Relaxed structures from a DFT study of a Si dangling bond (backed by two O and one Si) near the interface of SiO2 on Si(110)

They can include metastable forms and reference structures, such as a clean host or a free molecule. Learned potentials proposed many of the starting structures, and made any amorphous part.

A reaction's end (H6O73Si152), relaxed in r2SCAN:
231
Lattice="10.8886 0 0 0 11.5491 0 -0.1241 0.8352 31.0585" pbc="T T T"
Si 1.526 4.105 0.532
Si 1.502 0.316 0.614
Si 7.927 2.156 0.629
Si 7.961 6.079 0.632
Si 2.871 6.05 0.686
Si 1.441 7.899 0.668
Si 2.728 9.87 0.701
Si 6.631 0.206 0.837
Si 2.905 2.203 0.764
Si 6.675 4.131 0.846
Si 8.072 9.923 0.812
Si 6.69 8.033 0.856
Si 9.509 2.201 2.43
Si 0.035 4.117 2.431
Si 9.524 6.041 2.443
Si 0.019 0.298 2.494
Si -0.001 7.959 2.544
Si 9.547 9.909 2.622
Si 4.079 6.042 2.699
Si 3.999 9.884 2.689
Si 5.35 0.251 2.764
Si 4.054 2.208 2.785
Si 5.406 4.119 2.781
Si 5.39 7.995 2.775
Si 8.194 2.197 4.447
Si 1.302 0.283 4.504
Si 1.295 4.129 4.47
Si 8.197 6.043 4.454
Si 1.306 7.965 4.52
Si 6.825 0.273 4.573
Si 2.643 2.208 4.616
Si 6.845 4.122 4.593
Si 2.662 6.045 4.555
Si 6.838 7.972 4.597
Si 2.644 9.898 4.576
Si 8.189 9.902 4.558
Si 9.511 2.198 6.413
Si 10.86 4.129 6.423
Si 9.506 6.052 6.426
Si -0.022 0.277 6.452
Si 5.434 0.28 6.475
Si 4.067 2.206 6.489
Si 5.443 4.125 6.485
Si 4.069 6.045 6.455
Si -0.024 7.971 6.457
Si 5.436 7.972 6.489
Si 4.067 9.9 6.464
Si 9.517 9.9 6.49
Si 8.149 2.202 8.347
Si 1.359 0.276 8.372
Si 6.786 0.278 8.397
Si 2.714 2.205 8.405
Si 1.35 4.129 8.351
Si 6.79 4.126 8.404
Si 2.719 6.05 8.382
Si 8.143 6.054 8.362
Si 1.359 7.974 8.367
Si 6.782 7.976 8.42
Si 2.721 9.9 8.399
Si 8.143 9.9 8.402
Si 5.433 0.278 10.32
Si 4.071 2.204 10.328
Si 9.523 2.201 10.265
Si -0.014 4.135 10.275
Si 5.435 4.129 10.326
Si 4.077 6.054 10.311
Si 9.514 6.059 10.283
Si -0.004 7.978 10.285
Si 4.075 9.902 10.335
Si 9.521 9.898 10.313
Si -0.009 11.822 10.295
Si 5.437 7.979 10.353
Si 2.685 2.204 12.227
Si 8.163 2.201 12.189
Si 1.344 4.142 12.205
Si 6.81 4.131 12.234
Si 2.715 6.061 12.225
Si 8.17 6.061 12.227
Si 1.35 7.983 12.211
Si 1.343 11.817 12.23
Si 6.811 11.818 12.226
Si 6.807 7.989 12.281
Si 2.716 9.902 12.263
Si 8.181 9.901 12.254
Si 4.071 2.187 14.118
Si 9.536 2.2 14.094
Si -0.011 4.131 14.13
Si 5.423 4.108 14.138
Si 4.112 6.07 14.127
Si 5.429 11.838 14.127
Si 9.523 6.07 14.158
Si 0.028 7.985 14.153
Si 5.447 8 14.22
Si 4.068 9.913 14.212
Si 9.518 9.896 14.201
Si -0.011 11.822 14.158
Si 8.211 2.211 16.015
Si 1.471 4.11 15.965
Si 8.077 6.032 16.035
Si 2.76 6.052 16.031
Si 6.775 11.878 16.045
Si 2.783 2.168 16.072
Si 6.774 4.092 16.052
Si 1.404 7.977 16.079
Si 8.084 9.949 16.101
Si 1.337 11.851 16.096
Si 6.731 7.999 16.214
Si 2.718 9.923 16.173
H 9.619 7.997 16.289
Si 10.443 7.991 17.555
Si 9.637 2.333 17.912
Si 0.188 4.181 17.872
Si 9.493 5.877 17.879
Si 4.12 2.18 18.027
Si 5.459 4.102 18.018
Si 4.042 5.98 17.988
Si 9.419 10.044 18.031
Si 5.479 11.812 18.006
Si -0.021 11.86 18.039
Si 5.285 7.943 18.158
Si 4.016 9.992 18.173
O 8.591 2.732 19.127
H 3.206 2.194 19.209
O 8.622 5.482 19.222
O 0.992 4.336 19.321
O 3.106 5.927 19.343
O 6.483 11.714 19.313
O 6.377 4.116 19.4
O 0.904 11.681 19.394
O 8.592 10.098 19.455
O 6.096 7.674 19.59
O 3.165 10.327 19.566
Si 7.956 4.092 19.739
Si 1.882 5.353 20.215
Si 1.756 10.657 20.312
Si 7.437 10.859 20.291
O 1.019 9.209 20.484
O 1.001 6.628 20.705
Si 6.096 8.188 21.115
O 6.629 9.717 21.106
O 8.271 4.019 21.297
O 8.069 11.9 21.35
O 2.445 4.558 21.497
Si 0.762 7.998 21.58
O 4.612 8.21 21.788
O 1.877 11.358 21.764
O 6.968 7.202 22.078
O 2.985 2.081 22.307
O 4.888 3.936 22.359
Si 3.289 3.66 22.518
Si 8.696 4.564 22.737
Si 7.655 0.824 22.84
O 6.546 1.987 22.819
O 9.156 6.13 22.754
Si 2.019 0.938 22.926
O 9.938 3.708 23.287
Si 8.091 7.252 23.264
O 0.637 1.63 23.411
Si 6.033 3.402 23.39
Si 4.454 8.319 23.401
O 8.415 8.846 23.429
O 8.963 1.283 23.641
O 7.319 4.37 23.591
O 6.984 11.134 23.595
O 3.229 9.29 23.758
Si 10.178 2.272 24.001
O 4.098 6.846 23.993
O 5.833 8.876 24.047
O 2.883 3.994 24.06
H 0.504 9.226 24.063
Si 7.234 9.681 24.208
O 2.652 11.771 24.239
O 0.8 9.927 24.657
O 5.306 3.272 24.839
O 7.821 6.821 24.82
Si 2.381 10.251 24.755
Si 3.852 3.779 25.351
Si 3.575 6.688 25.526
O 10.146 2.52 25.607
O 1.977 6.957 25.597
O 7.615 9.887 25.764
O 10.264 7.135 25.916
O 9.047 4.859 26.12
O 3.952 5.22 26.091
Si 8.793 6.457 26.071
O 3.238 2.661 26.32
O 2.864 10.047 26.291
H 6.719 12.23 26.286
O 4.333 7.838 26.361
Si 0.791 7.037 26.692
Si 9.46 3.43 26.758
Si 6.787 10.858 26.785
O 5.315 10.255 26.941
Si 4.061 9.275 27.06
O 8.125 2.779 27.415
O 8.104 7.024 27.415
O 1.349 1.295 27.588
O 0.895 5.747 27.643
Si 2.629 2.262 27.748
O 1.021 8.291 27.673
O 10.461 3.598 28.022
O 7.472 10.826 28.249
O 9.85 12.001 28.355
O 2.165 3.614 28.517
O 9.688 9.395 28.507
O 3.719 1.461 28.642
Si 0.795 4.472 28.606
O 3.853 8.904 28.625
O 7.356 4.939 28.707
O 5.916 2.818 28.846
Si 7.437 3.34 28.773
Si 7.396 6.538 28.776
Si 0.366 9.159 28.848
Si 0.525 12.104 28.76
O 5.89 7.134 28.857
O 1.109 10.599 28.925
Si 8.93 10.773 28.894
Si 4.751 7.995 29.629
Si 4.796 2.039 29.699
O 8.291 2.903 30.092
O 8.281 6.974 30.077
O 0.655 1.316 30.186
O 0.564 4.896 30.151
O 0.493 8.483 30.31
O 3.753 6.998 30.428
O 8.858 10.861 30.501
O 5.524 0.878 30.555
O 5.514 8.992 30.644
H 3.543 10.705 30.616
O 4.009 3.029 30.708
H 5.588 5.027 30.776

A reaction's end (H6O73Si152), relaxed in r2SCAN:
231
Lattice="10.8886 0 0 0 11.5491 0 -0.1241 0.8352 31.0585" pbc="T T T"
Si 1.53 4.098 0.528
Si 1.508 0.317 0.607
Si 7.934 2.158 0.62
Si 7.967 6.082 0.634
Si 2.874 6.047 0.675
Si 1.444 7.899 0.665
Si 2.731 9.869 0.697
Si 6.637 0.208 0.828
Si 2.914 2.201 0.76
Si 6.68 4.133 0.841
Si 8.078 9.925 0.802
Si 6.695 8.036 0.854
Si 9.51 2.2 2.426
Si 0.037 4.115 2.428
Si 9.527 6.04 2.443
Si 0.021 0.298 2.487
Si 0.002 7.958 2.542
Si 9.55 9.909 2.616
Si 4.078 6.04 2.694
Si 4 9.884 2.686
Si 5.353 0.25 2.758
Si 4.058 2.207 2.783
Si 5.407 4.119 2.775
Si 5.389 7.994 2.771
Si 8.191 2.195 4.444
Si 8.194 6.041 4.45
Si 1.3 0.281 4.501
Si 1.293 4.126 4.469
Si 1.305 7.964 4.52
Si 6.823 0.271 4.571
Si 2.642 2.205 4.612
Si 6.842 4.12 4.59
Si 2.66 6.043 4.552
Si 6.834 7.97 4.594
Si 2.643 9.897 4.573
Si 8.186 9.9 4.55
Si 10.86 0.274 6.449
Si 9.504 2.195 6.414
Si 10.854 4.126 6.421
Si 9.501 6.05 6.42
Si 5.43 0.277 6.474
Si 4.062 2.203 6.487
Si 5.438 4.122 6.482
Si 4.063 6.042 6.454
Si 5.43 7.969 6.486
Si 10.86 7.968 6.457
Si 4.061 9.899 6.464
Si 9.51 9.897 6.484
Si 8.14 2.198 8.35
Si 1.347 0.273 8.373
Si 6.777 0.274 8.4
Si 2.704 2.201 8.402
Si 1.34 4.124 8.352
Si 6.78 4.122 8.404
Si 2.709 6.046 8.38
Si 8.135 6.05 8.351
Si 1.35 7.971 8.369
Si 6.773 7.973 8.417
Si 2.711 9.897 8.398
Si 8.135 9.897 8.395
Si 4.055 2.199 10.326
Si 9.507 2.196 10.274
Si -0.024 4.127 10.28
Si 5.418 4.122 10.324
Si 4.061 6.048 10.312
Si 9.506 6.053 10.268
Si -0.013 7.973 10.291
Si 5.42 7.975 10.348
Si 4.058 9.897 10.339
Si 9.512 9.894 10.304
Si -0.019 11.82 10.299
Si 5.417 11.823 10.323
Si 2.681 2.194 12.236
Si 8.144 2.194 12.201
Si 1.333 4.131 12.214
Si 6.788 4.124 12.235
Si 2.701 6.054 12.23
Si 8.145 6.052 12.194
Si 1.335 7.975 12.227
Si 8.158 9.9 12.23
Si 1.329 11.814 12.239
Si 6.787 11.812 12.234
Si 6.788 7.985 12.273
Si 2.7 9.898 12.271
Si 4.074 2.177 14.127
Si 9.517 2.193 14.11
Si -0.026 4.122 14.141
Si 5.406 4.11 14.146
Si 4.085 6.072 14.141
Si 9.498 6.057 14.11
Si -0.03 7.98 14.145
Si 5.425 7.997 14.212
Si 4.037 9.901 14.23
Si 9.496 9.895 14.167
Si -0.021 11.818 14.174
Si 5.428 11.816 14.159
Si 8.206 2.196 16.046
Si 1.475 4.117 15.967
Si 8.042 6.026 15.959
Si 2.71 6.091 16.032
Si 2.781 2.168 16.072
Si 6.755 4.074 16.067
Si 1.258 7.971 16.105
Si 8.111 9.897 16.077
Si 6.79 11.838 16.082
Si 1.335 11.854 16.113
Si 6.711 7.988 16.203
Si 2.661 9.886 16.181
H 9.395 7.574 17.55
Si 9.474 5.872 17.781
Si 9.635 2.356 17.949
Si 0.221 4.207 17.891
Si 4.112 2.175 18.029
Si 5.423 4.121 18.033
Si 3.997 6.006 17.994
Si 9.467 10.001 17.981
Si 5.449 11.788 18.023
Si -0.066 8.009 18.128
Si -0.01 11.86 18.067
Si 5.29 7.935 18.171
Si 3.978 9.961 18.181
O 8.58 5.517 19.106
H 3.189 2.177 19.204
O 8.586 2.777 19.153
O 0.975 4.404 19.342
O 3.051 6.008 19.337
O 8.544 10.12 19.34
O 6.356 4.149 19.403
O 0.878 11.618 19.428
O 6.421 11.708 19.352
O 6.114 7.655 19.59
O 3.114 10.257 19.561
Si 7.938 4.152 19.726
Si 1.881 5.402 20.273
Si 7.441 10.849 20.264
Si 1.748 10.621 20.385
Si 0.009 7.911 20.686
O 1.028 9.236 20.75
O 1.029 6.598 20.912
Si 6.14 8.169 21.12
O 6.681 9.694 21.1
O 8.278 4.167 21.275
O 8.103 11.886 21.31
O 2.53 4.516 21.45
O 4.657 8.199 21.787
O 1.964 11.435 21.756
O 7.021 7.194 22.086
O 3.101 2.095 22.362
O 4.969 3.968 22.365
Si 3.37 3.683 22.518
Si 8.741 4.594 22.745
Si 7.715 0.819 22.807
O 6.634 2.011 22.797
O 9.223 6.143 22.839
Si 2.101 0.966 22.946
O 9.973 3.684 23.222
Si 8.142 7.278 23.271
O 0.726 1.672 23.434
Si 6.098 3.407 23.396
Si 4.464 8.322 23.391
O 8.438 8.874 23.452
O 9.048 1.242 23.588
O 7.385 4.367 23.621
O 7.012 11.155 23.574
O 3.222 9.268 23.759
Si 10.226 2.269 23.971
O 4.135 6.849 24.001
O 5.836 8.908 24.039
O 2.946 4.046 24.05
Si 7.24 9.703 24.204
O 2.713 11.771 24.254
H 0.379 9.21 24.578
O 0.801 10.071 24.595
Si 2.4 10.256 24.746
O 5.351 3.261 24.837
O 7.842 6.859 24.835
Si 3.901 3.79 25.344
Si 3.62 6.689 25.533
O 10.143 2.535 25.575
O 2.017 6.957 25.625
O 7.607 9.92 25.763
O 10.302 7.163 25.91
O 9.089 4.886 26.12
O 4.006 5.223 26.101
Si 8.822 6.482 26.07
H 6.698 0.709 26.29
O 3.259 2.673 26.302
O 2.865 10.006 26.284
O 4.381 7.835 26.37
Si 9.474 3.44 26.738
Si 0.821 7.029 26.708
Si 6.779 10.885 26.786
O 5.311 10.276 26.957
Si 4.077 9.268 27.06
O 8.134 2.8 27.399
O 8.147 7.038 27.426
O 1.372 1.295 27.574
Si 2.65 2.266 27.728
O 0.895 5.742 27.656
O 1.031 8.291 27.683
O 10.48 3.58 28.004
O 7.48 10.856 28.244
O 9.865 12.015 28.348
O 2.182 3.612 28.506
O 9.696 9.411 28.493
O 3.742 1.468 28.623
Si 0.804 4.455 28.604
O 3.86 8.895 28.624
O 7.377 4.95 28.706
Si 0.542 12.112 28.748
O 5.931 2.832 28.845
Si 7.453 3.352 28.763
Si 7.422 6.55 28.777
Si 0.37 9.168 28.848
O 5.913 7.142 28.859
O 1.119 10.605 28.921
Si 8.938 10.79 28.885
Si 4.763 7.992 29.626
Si 4.81 2.046 29.689
O 8.304 2.908 30.084
O 0.566 4.872 30.15
O 8.3 6.981 30.084
O 0.673 1.325 30.174
O 0.485 8.495 30.311
O 3.767 6.991 30.426
O 5.534 0.882 30.545
O 8.867 10.869 30.493
O 5.516 8.993 30.645
H 3.549 10.705 30.614
O 4.015 3.027 30.702
H 5.594 5.029 30.77

A reaction's end (H6O73Si152), relaxed in r2SCAN:
231
Lattice="10.8886 0 0 0 11.5491 0 -0.1241 0.8352 31.0585" pbc="T T T"
Si 1.527 4.097 0.521
Si 1.504 0.315 0.601
Si 7.93 2.156 0.613
Si 7.964 6.078 0.628
Si 2.87 6.045 0.672
Si 1.44 7.897 0.665
Si 2.728 9.867 0.693
Si 6.633 0.206 0.824
Si 2.91 2.199 0.752
Si 6.676 4.13 0.835
Si 8.075 9.923 0.8
Si 6.694 8.033 0.851
Si 9.506 2.197 2.42
Si 0.033 4.112 2.422
Si 9.523 6.037 2.438
Si 0.017 0.296 2.482
Si -0.002 7.955 2.54
Si 9.547 9.906 2.612
Si 4.074 6.038 2.689
Si 3.996 9.882 2.681
Si 5.349 0.248 2.753
Si 4.053 2.204 2.776
Si 5.403 4.115 2.769
Si 5.386 7.991 2.767
Si 8.187 2.192 4.437
Si 8.19 6.038 4.444
Si 1.296 0.279 4.496
Si 1.289 4.123 4.463
Si 2.656 6.04 4.546
Si 1.301 7.961 4.515
Si 8.182 9.897 4.545
Si 6.819 0.268 4.566
Si 2.638 2.203 4.606
Si 6.838 4.116 4.585
Si 6.831 7.967 4.589
Si 2.639 9.894 4.567
Si 10.855 0.271 6.444
Si 9.499 2.192 6.407
Si 10.849 4.122 6.414
Si 4.059 6.038 6.448
Si 9.496 6.046 6.415
Si 10.855 7.965 6.449
Si 5.425 0.274 6.468
Si 4.057 2.199 6.481
Si 5.434 4.118 6.476
Si 5.426 7.965 6.481
Si 4.058 9.895 6.458
Si 9.506 9.894 6.478
Si 8.136 2.194 8.343
Si 1.335 4.12 8.345
Si 8.13 6.046 8.347
Si 1.344 0.269 8.367
Si 6.772 0.271 8.395
Si 2.699 2.197 8.395
Si 6.776 4.118 8.399
Si 2.704 6.041 8.372
Si 1.346 7.966 8.359
Si 6.768 7.969 8.412
Si 2.707 9.893 8.391
Si 8.13 9.893 8.388
Si 4.05 2.195 10.319
Si 9.504 2.19 10.265
Si -0.029 4.122 10.272
Si 5.414 4.117 10.318
Si 4.056 6.043 10.303
Si 9.5 6.049 10.265
Si -0.016 7.967 10.279
Si 5.414 7.971 10.341
Si 4.053 9.894 10.331
Si 9.509 9.889 10.294
Si -0.023 11.815 10.293
Si 5.412 11.819 10.319
Si 2.677 2.194 12.229
Si 8.142 2.187 12.191
Si 1.325 4.127 12.207
Si 6.787 4.115 12.226
Si 2.696 6.047 12.219
Si 8.138 6.047 12.191
Si 1.331 7.971 12.212
Si 8.152 9.893 12.218
Si 1.325 11.811 12.235
Si 6.783 11.808 12.231
Si 6.781 7.979 12.266
Si 2.694 9.895 12.262
Si 4.068 2.18 14.122
Si 9.511 2.194 14.103
Si -0.034 4.125 14.134
Si 5.421 4.102 14.145
Si 4.092 6.052 14.12
Si 9.489 6.058 14.109
Si -0.025 7.966 14.132
Si 9.503 9.886 14.145
Si 5.409 7.99 14.199
Si 4.026 9.899 14.224
Si -0.031 11.818 14.169
Si 5.416 11.815 14.155
Si 8.209 2.201 16.044
Si 1.451 4.111 15.968
Si 2.73 6.056 16.011
Si 8.07 6.055 15.985
Si 8.043 9.873 16.001
Si 2.757 2.166 16.056
Si 6.773 4.097 16.072
Si 1.284 7.927 16.075
Si 1.326 11.837 16.108
Si 6.77 11.853 16.086
Si 6.674 7.963 16.197
Si 2.647 9.864 16.173
Si 9.483 5.956 17.812
Si 9.64 2.389 17.947
Si 0.182 4.237 17.884
Si 9.276 10.244 17.914
Si 4.085 2.193 18.005
Si 5.427 4.119 18.027
Si 3.991 5.992 17.996
Si 5.402 11.801 18.02
Si 0.149 7.635 18.149
H 10.345 9.103 18.134
Si -0.016 11.915 18.068
Si 5.264 7.934 18.174
Si 3.954 9.958 18.171
O 8.559 5.512 19.112
H 3.167 2.192 19.184
O 8.577 2.77 19.151
O 0.953 4.396 19.345
O 3.057 5.96 19.345
O 8.423 10.203 19.291
O 6.345 4.126 19.406
O 0.805 11.527 19.43
O 6.306 11.753 19.401
O 6.099 7.673 19.588
O 3.1 10.271 19.553
Si 7.931 4.15 19.723
Si 1.889 5.353 20.286
Si 7.348 10.897 20.285
Si 1.741 10.601 20.399
Si 0.124 7.869 20.607
O 1.088 9.207 20.839
O 1.082 6.545 20.995
Si 6.12 8.174 21.122
O 6.65 9.705 21.114
O 8.265 4.148 21.277
O 8.056 11.915 21.313
O 2.545 4.434 21.431
O 1.955 11.469 21.737
O 4.637 8.191 21.787
O 7.008 7.201 22.082
O 3.163 2.066 22.412
O 4.988 3.978 22.383
Si 3.396 3.662 22.532
Si 8.745 4.602 22.733
Si 7.718 0.833 22.827
O 9.219 6.157 22.811
O 6.637 2.02 22.852
Si 2.112 0.965 22.955
O 9.982 3.701 23.217
Si 8.134 7.278 23.263
O 0.749 1.703 23.43
Si 6.111 3.429 23.425
Si 4.455 8.316 23.393
O 8.433 8.873 23.444
O 9.077 1.247 23.565
O 7.401 4.385 23.631
O 7.031 11.16 23.594
O 3.208 9.253 23.765
Si 10.24 2.285 23.961
O 4.141 6.843 24.01
O 5.828 8.916 24.027
O 2.955 4.051 24.053
Si 7.237 9.699 24.205
O 2.688 11.747 24.263
H 0.37 9.172 24.555
O 0.78 10.037 24.604
O 7.841 6.858 24.827
Si 2.378 10.233 24.753
O 5.362 3.296 24.865
Si 3.898 3.8 25.356
Si 3.615 6.694 25.539
O 10.144 2.542 25.566
O 2.013 6.973 25.622
O 7.595 9.898 25.77
O 10.297 7.165 25.909
O 9.087 4.888 26.119
O 3.983 5.23 26.121
Si 8.818 6.483 26.066
O 3.256 2.671 26.301
O 2.847 9.996 26.291
H 6.71 12.249 26.283
O 4.382 7.84 26.371
Si 9.473 3.441 26.733
Si 0.817 7.029 26.706
Si 6.773 10.877 26.785
O 5.295 10.289 26.953
Si 4.07 9.272 27.062
O 8.132 2.799 27.391
O 8.138 7.038 27.42
O 1.367 1.289 27.57
O 0.898 5.731 27.638
Si 2.646 2.259 27.725
O 1.024 8.28 27.693
O 10.476 3.577 28.001
O 7.471 10.847 28.244
O 9.858 12.01 28.341
O 2.177 3.604 28.506
O 9.688 9.406 28.493
O 3.737 1.461 28.62
Si 0.802 4.452 28.597
O 3.857 8.897 28.626
O 7.37 4.947 28.698
Si 0.535 12.107 28.743
O 5.928 2.825 28.837
Si 7.449 3.349 28.755
Si 7.416 6.546 28.772
O 5.909 7.14 28.856
Si 0.361 9.164 28.851
O 1.11 10.6 28.92
Si 8.931 10.786 28.882
Si 4.76 7.99 29.625
Si 4.807 2.041 29.683
O 8.3 2.906 30.077
O 0.565 4.877 30.141
O 8.296 6.976 30.078
O 0.665 1.321 30.17
O 0.473 8.494 30.316
O 3.764 6.989 30.424
O 5.532 0.878 30.541
O 8.864 10.869 30.49
O 5.514 8.991 30.643
H 3.546 10.701 30.61
O 4.014 3.023 30.696
H 5.59 5.027 30.764

A reaction's end (H6O73Si152), relaxed in HSE06:
231
Lattice="10.8886 0 0 0 11.5491 0 -0.1241 0.8352 31.0585" pbc="T T T"
Si 1.526 4.099 0.548
Si 1.509 0.313 0.646
Si 7.928 2.161 0.659
Si 2.87 6.049 0.699
Si 7.958 6.082 0.65
Si 1.442 7.899 0.689
Si 2.731 9.867 0.736
Si 2.908 2.203 0.791
Si 8.059 9.927 0.827
Si 6.624 0.214 0.861
Si 6.675 4.134 0.873
Si 6.684 8.032 0.873
Si 0.032 4.119 2.444
Si 0.016 0.299 2.514
Si 9.51 2.202 2.453
Si 9.522 6.042 2.458
Si -0.006 7.96 2.558
Si 9.545 9.91 2.63
Si 4.078 6.041 2.713
Si 4.001 9.884 2.717
Si 5.347 0.253 2.788
Si 4.059 2.211 2.807
Si 5.407 4.122 2.804
Si 5.386 7.994 2.793
Si 1.302 0.284 4.518
Si 8.194 2.199 4.463
Si 1.293 4.131 4.48
Si 8.197 6.044 4.466
Si 1.304 7.967 4.53
Si 6.828 0.274 4.588
Si 2.639 2.21 4.629
Si 6.847 4.124 4.61
Si 2.659 6.047 4.565
Si 6.839 7.972 4.608
Si 2.641 9.899 4.595
Si 8.189 9.903 4.566
Si 9.512 2.2 6.423
Si 10.859 4.131 6.429
Si 9.507 6.054 6.433
Si -0.024 0.278 6.461
Si 5.433 0.281 6.483
Si 4.067 2.208 6.495
Si 5.441 4.127 6.493
Si 4.069 6.047 6.46
Si -0.025 7.972 6.463
Si 5.435 7.973 6.496
Si 4.068 9.902 6.474
Si 9.517 9.901 6.495
Si 1.36 0.277 8.375
Si 6.787 0.28 8.4
Si 2.713 2.207 8.407
Si 8.148 2.204 8.35
Si 1.352 4.131 8.352
Si 6.79 4.128 8.407
Si 2.719 6.052 8.383
Si 8.142 6.056 8.363
Si 1.361 7.976 8.367
Si 6.782 7.978 8.422
Si 2.721 9.901 8.404
Si 8.141 9.902 8.403
Si 5.432 0.28 10.319
Si 4.071 2.206 10.324
Si 9.524 2.203 10.264
Si -0.015 4.137 10.271
Si 5.433 4.131 10.323
Si 4.078 6.056 10.308
Si 9.515 6.061 10.278
Si -0.005 7.98 10.28
Si 4.077 9.904 10.335
Si 9.521 9.899 10.308
Si -0.01 11.823 10.292
Si 5.437 7.981 10.353
Si 2.683 2.206 12.218
Si 8.162 2.204 12.182
Si 1.345 4.144 12.197
Si 6.811 4.133 12.225
Si 2.714 6.064 12.218
Si 8.17 6.063 12.217
Si 1.351 7.985 12.201
Si 8.181 9.903 12.245
Si 1.345 11.818 12.222
Si 6.812 11.82 12.22
Si 6.809 7.991 12.275
Si 2.716 9.904 12.257
Si 4.072 2.189 14.102
Si 9.537 2.202 14.082
Si -0.011 4.133 14.119
Si 5.421 4.111 14.122
Si 4.113 6.074 14.116
Si 9.526 6.074 14.141
Si 0.027 7.988 14.137
Si -0.011 11.824 14.145
Si 5.428 11.839 14.116
Si 5.449 8.002 14.211
Si 4.07 9.914 14.201
Si 9.519 9.899 14.187
Si 1.477 4.112 15.946
Si 8.212 2.213 16
Si 6.781 4.095 16.024
Si 8.08 6.037 16.011
Si 2.759 6.056 16.016
Si 6.776 11.878 16.03
Si 2.787 2.169 16.052
Si 1.401 7.979 16.057
Si 8.083 9.948 16.08
Si 1.342 11.854 16.076
Si 6.732 8 16.205
H 9.589 8.005 16.229
Si 2.715 9.924 16.154
Si 10.419 7.998 17.498
Si 9.499 5.878 17.85
Si 9.645 2.34 17.889
Si 0.196 4.187 17.852
Si 4.13 2.182 18
Si 5.47 4.101 17.986
Si 4.048 5.975 17.97
Si 9.417 10.053 18.006
Si 5.476 11.807 17.988
Si -0.018 11.865 18.014
Si 5.28 7.944 18.15
Si 4.006 9.992 18.156
O 8.611 2.74 19.109
H 3.218 2.203 19.181
O 8.629 5.485 19.191
O 0.993 4.345 19.3
O 3.122 5.899 19.326
O 6.472 11.701 19.297
O 6.392 4.114 19.36
O 8.597 10.117 19.429
O 0.897 11.682 19.371
O 3.148 10.327 19.542
O 6.079 7.677 19.585
Si 7.966 4.098 19.711
Si 1.889 5.351 20.197
Si 1.743 10.659 20.291
Si 7.437 10.858 20.272
O 1.006 9.215 20.465
O 1.025 6.639 20.674
Si 6.103 8.187 21.11
O 6.648 9.708 21.086
O 8.271 4.033 21.269
O 8.056 11.902 21.335
O 2.434 4.558 21.487
Si 0.767 7.998 21.556
O 1.854 11.359 21.744
O 4.628 8.216 21.795
O 6.975 7.205 22.073
O 2.944 2.08 22.288
O 4.868 3.908 22.342
Si 3.269 3.651 22.506
Si 8.677 4.559 22.718
Si 7.644 0.811 22.827
O 6.538 1.974 22.815
O 9.147 6.119 22.754
Si 1.99 0.932 22.911
O 9.904 3.688 23.276
Si 8.089 7.243 23.267
O 0.61 1.617 23.409
Si 6.016 3.388 23.373
Si 4.466 8.322 23.404
O 8.421 8.834 23.433
O 8.946 1.262 23.637
O 7.293 4.368 23.555
O 6.975 11.114 23.571
O 3.257 9.311 23.755
Si 10.151 2.26 23.997
O 2.876 3.984 24.049
O 4.079 6.86 23.995
O 5.85 8.855 24.054
H 0.539 9.216 24.051
Si 7.242 9.674 24.203
O 2.635 11.773 24.22
O 0.826 9.9 24.662
O 5.296 3.266 24.823
O 7.831 6.814 24.824
Si 2.399 10.255 24.752
Si 3.846 3.775 25.338
Si 3.566 6.688 25.527
O 10.117 2.517 25.601
O 1.969 6.947 25.62
O 7.628 9.905 25.75
O 10.261 7.117 25.947
O 9.029 4.852 26.132
O 3.951 5.217 26.07
Si 8.787 6.449 26.086
O 3.234 2.665 26.317
O 2.895 10.059 26.284
H 6.699 12.232 26.275
O 4.325 7.83 26.365
Si 0.789 7.039 26.718
Si 9.457 3.429 26.766
Si 6.797 10.863 26.777
O 5.341 10.231 26.949
Si 4.076 9.27 27.062
O 8.093 7.014 27.426
O 8.136 2.781 27.452
O 1.369 1.295 27.618
O 0.903 5.769 27.687
O 1.013 8.305 27.682
Si 2.642 2.271 27.753
O 10.48 3.608 28.006
O 7.498 10.848 28.229
O 9.873 12.006 28.387
O 2.175 3.624 28.511
O 9.696 9.407 28.538
O 3.744 1.486 28.642
Si 0.805 4.474 28.617
O 3.868 8.9 28.626
O 7.366 4.941 28.736
Si 7.452 3.346 28.807
Si 7.395 6.537 28.795
Si 0.546 12.103 28.788
O 5.933 2.829 28.888
O 5.888 7.124 28.877
Si 0.373 9.166 28.868
O 1.123 10.599 28.947
Si 8.937 10.786 28.908
Si 4.751 7.992 29.64
Si 4.801 2.053 29.721
O 8.301 2.917 30.129
O 8.273 6.977 30.097
O 0.677 1.307 30.215
O 0.573 4.87 30.167
O 0.506 8.491 30.326
O 3.746 7.007 30.442
O 8.825 10.872 30.509
O 5.517 0.892 30.583
O 3.999 3.031 30.726
O 5.514 8.982 30.659
H 3.547 10.704 30.653
H 5.586 5.023 30.805
